Relaxed structures from a DFT study of 4H-SiC (P63mc) with P on 1.56% of the Si sites (7.6×10²⁰ cm⁻³); periodic array of neutral dopants, site beside 4 C (quasi-cubic), at the undoped r2SCAN lattice

They can include metastable forms, forms that only their symmetry keeps from distorting, and reference structures, such as a clean host or a free molecule. Many lattices were held, and may come from another functional.

A doped cell (64 C, 1 P and 63 Si atoms), relaxed in r2SCAN on the undoped crystal's lattice:
128
Lattice="0 0 10.0772 12.3113 0 0 -6.1556 10.6619 0" pbc="T T T"
P 0 0 0
Si -1.53 2.678 0.011
Si 1.53 2.678 0.011
Si 4.617 2.665 0.003
Si 7.695 2.665 0.003
Si -3.076 5.332 0.002
Si 0 5.337 0.004
Si 3.076 5.332 0.002
Si 6.156 5.331 0.003
Si -4.602 7.997 0.011
Si -1.534 7.994 0.004
Si 1.534 7.994 0.004
Si 4.602 7.997 0.011
Si -3.071 10.648 0.011
Si 3.071 10.648 0.011
Si 0 10.66 0.002
C 0 0 1.825
C 3.08 0.001 1.889
C 6.156 0.001 1.889
C 9.232 0.001 1.889
C -1.54 2.667 1.889
C 1.54 2.667 1.889
C 4.617 2.666 1.889
C 7.694 2.666 1.889
C -3.078 5.331 1.889
C 0 5.331 1.891
C 3.078 5.331 1.889
C 6.156 5.331 1.889
C -4.616 7.994 1.889
C -1.539 7.997 1.891
C 1.539 7.997 1.891
C 4.616 7.994 1.889
Si 0 1.795 2.51
Si 3.081 1.779 2.52
Si 6.156 1.777 2.521
Si 9.23 1.779 2.52
Si -1.539 4.447 2.523
Si 1.539 4.447 2.523
Si 4.617 4.442 2.521
Si 7.694 4.442 2.521
Si -3.074 7.106 2.523
Si 0 7.108 2.521
Si 3.074 7.106 2.523
Si 6.156 7.104 2.52
Si -4.602 9.765 2.51
Si -1.535 9.772 2.523
Si 1.535 9.772 2.523
Si 4.602 9.765 2.51
C 0 1.771 4.401
C 3.078 1.777 4.414
C 6.156 1.777 4.415
C 9.233 1.777 4.414
C -1.539 4.441 4.417
C 1.539 4.441 4.417
C 4.616 4.443 4.415
C 7.695 4.443 4.415
C -3.079 7.109 4.417
C 0 7.108 4.416
C 3.079 7.109 4.417
C 6.156 7.108 4.414
C -4.622 9.776 4.401
C -1.54 9.774 4.417
C 1.54 9.774 4.417
C 4.622 9.776 4.401
Si 0 0 5.026
Si 3.077 0.002 5.036
Si 6.156 0.001 5.04
Si 9.234 0.002 5.036
Si 1.54 2.664 5.036
Si 4.618 2.666 5.038
Si 7.693 2.666 5.038
Si 10.771 2.664 5.036
Si 0 5.331 5.04
Si 3.079 5.33 5.04
Si 6.156 5.329 5.038
Si 9.232 5.33 5.04
Si -1.539 7.996 5.04
Si 1.539 7.996 5.04
Si 4.618 7.996 5.036
Si 7.693 7.996 5.036
C 0 0 6.917
C 3.073 0 6.931
C 6.156 0 6.929
C 9.238 0 6.931
C -1.537 2.661 6.931
C 1.537 2.661 6.931
C 4.616 2.665 6.927
C 7.695 2.665 6.927
C -3.078 5.331 6.929
C 0 5.331 6.929
C 3.078 5.331 6.929
C 6.156 5.331 6.927
C -4.619 8 6.931
C -1.539 7.996 6.929
C 1.539 7.996 6.929
C 4.619 8 6.931
Si 1.532 0.884 7.543
Si 10.779 0.884 7.543
Si 6.156 8.893 7.543
Si 4.616 0.89 7.556
Si 7.695 0.89 7.556
Si 0 3.557 7.557
Si 3.079 3.552 7.556
Si 6.156 3.554 7.558
Si 9.232 3.552 7.556
Si -1.539 6.22 7.559
Si 1.539 6.22 7.559
Si 4.619 6.219 7.556
Si 7.693 6.219 7.556
Si -3.075 8.884 7.557
Si 0 8.885 7.559
Si 3.075 8.884 7.557
C 1.488 0.859 9.472
C 4.607 0.889 9.451
C 7.704 0.889 9.451
C 10.823 0.859 9.472
C 3.074 3.545 9.451
C 9.238 3.545 9.451
C 0 3.557 9.453
C 6.156 3.554 9.453
C -1.54 6.219 9.453
C 1.54 6.219 9.453
C 4.622 6.227 9.451
C 7.689 6.227 9.451
C -3.076 8.884 9.453
C 0 8.886 9.453
C 3.076 8.884 9.453
C 6.156 8.943 9.472

A doped cell (64 C, 1 P and 63 Si atoms), relaxed in r2SCAN on the undoped crystal's lattice:
128
Lattice="0 0 10.0772 12.3113 0 0 -6.1556 10.6619 0" pbc="T T T"
Si 1.536 2.666 0
Si 4.617 2.665 0.003
Si 7.697 2.666 0
Si -3.077 5.332 0
Si -0.001 5.332 0
Si 3.076 5.333 0
Si 6.158 5.333 0
Si -1.539 7.995 0
Si -3.078 10.659 0
Si 0.001 10.659 0
C 3.068 0.001 1.889
C 6.165 0.001 1.889
C -1.539 2.668 1.887
C 1.535 2.657 1.889
C 4.617 2.665 1.891
C 7.699 2.657 1.889
C -3.078 5.331 1.888
C 0.001 5.331 1.888
C 3.083 5.339 1.889
C 6.15 5.339 1.889
C -4.615 7.995 1.887
C -1.539 7.997 1.888
C 1.537 7.995 1.887
C 4.617 8.053 1.907
C 3.127 10.633 1.907
C 6.106 10.633 1.907
Si -0.01 1.79 2.527
Si 3.078 1.777 2.521
Si 6.156 1.777 2.521
Si 9.244 1.79 2.527
Si -1.539 4.447 2.52
Si 1.537 4.443 2.52
Si 4.617 4.443 2.521
Si 7.696 4.443 2.52
Si -3.074 7.106 2.52
Si -0.004 7.106 2.52
Si 3.062 7.11 2.527
Si 6.172 7.11 2.527
Si -4.611 9.758 2.527
Si -1.539 9.772 2.52
Si 1.533 9.758 2.527
P 4.617 9.773 2.513
C 4.617 9.773 4.348
C -0.001 1.78 4.414
C 3.078 1.777 4.415
C 6.156 1.777 4.415
C 9.234 1.78 4.414
C -1.539 4.442 4.414
C 1.539 4.442 4.414
C 4.617 4.443 4.415
C 7.694 4.442 4.414
C -3.078 7.108 4.414
C 0 7.108 4.414
C 3.075 7.107 4.414
C 6.158 7.107 4.414
C -4.615 9.771 4.414
C -1.539 9.774 4.414
C 1.537 9.771 4.414
Si 0.015 0.009 5.028
Si 3.082 0.002 5.041
Si 6.152 0.002 5.041
Si 9.218 0.009 5.028
Si -1.539 2.67 5.043
Si 1.543 2.668 5.041
Si 4.617 2.665 5.041
Si 7.691 2.668 5.041
Si -3.078 5.331 5.04
Si 0 5.331 5.04
Si 3.078 5.327 5.041
Si 6.156 5.327 5.041
Si -4.613 7.994 5.043
Si -1.539 7.996 5.04
Si 1.535 7.994 5.043
Si 4.617 7.979 5.028
C 3.077 0 6.93
C 6.157 0 6.93
C -1.539 2.667 6.928
C 1.538 2.664 6.93
C 4.617 2.665 6.93
C 7.695 2.664 6.93
C -3.078 5.331 6.927
C 0 5.331 6.927
C 3.079 5.332 6.93
C 6.155 5.332 6.93
C -4.616 7.996 6.928
C -1.539 7.996 6.927
C 1.538 7.996 6.928
C 4.617 8.004 6.915
C 3.085 10.658 6.915
C 6.149 10.658 6.915
Si 1.537 0.887 7.557
Si 4.617 0.889 7.562
Si 7.697 0.887 7.557
Si 10.772 0.891 7.551
Si 0.001 3.556 7.56
Si 3.079 3.554 7.562
Si 6.155 3.554 7.562
Si 9.233 3.556 7.56
Si -1.539 6.219 7.559
Si 1.538 6.218 7.56
Si 4.617 6.222 7.557
Si 7.696 6.218 7.56
Si -3.076 8.885 7.56
Si -0.002 8.885 7.56
Si 3.075 8.883 7.551
Si 6.158 8.883 7.551
C 10.772 0.889 9.448
C 3.077 8.885 9.448
C 6.156 8.885 9.448
C 1.531 0.884 9.461
C 4.617 0.888 9.457
C 7.702 0.884 9.461
C 0 3.554 9.453
C 3.077 3.554 9.457
C 6.156 3.554 9.457
C 9.234 3.554 9.453
C -1.539 6.219 9.453
C 1.538 6.22 9.453
C 4.617 6.228 9.461
C 7.695 6.22 9.453
C -3.078 8.884 9.453
C 0 8.884 9.453
Si -1.539 2.67 10.075
Si -4.613 7.994 10.075
Si 1.535 7.994 10.075
Si 4.617 8.008 10.062
Si 3.088 10.656 10.062
Si 6.146 10.656 10.062
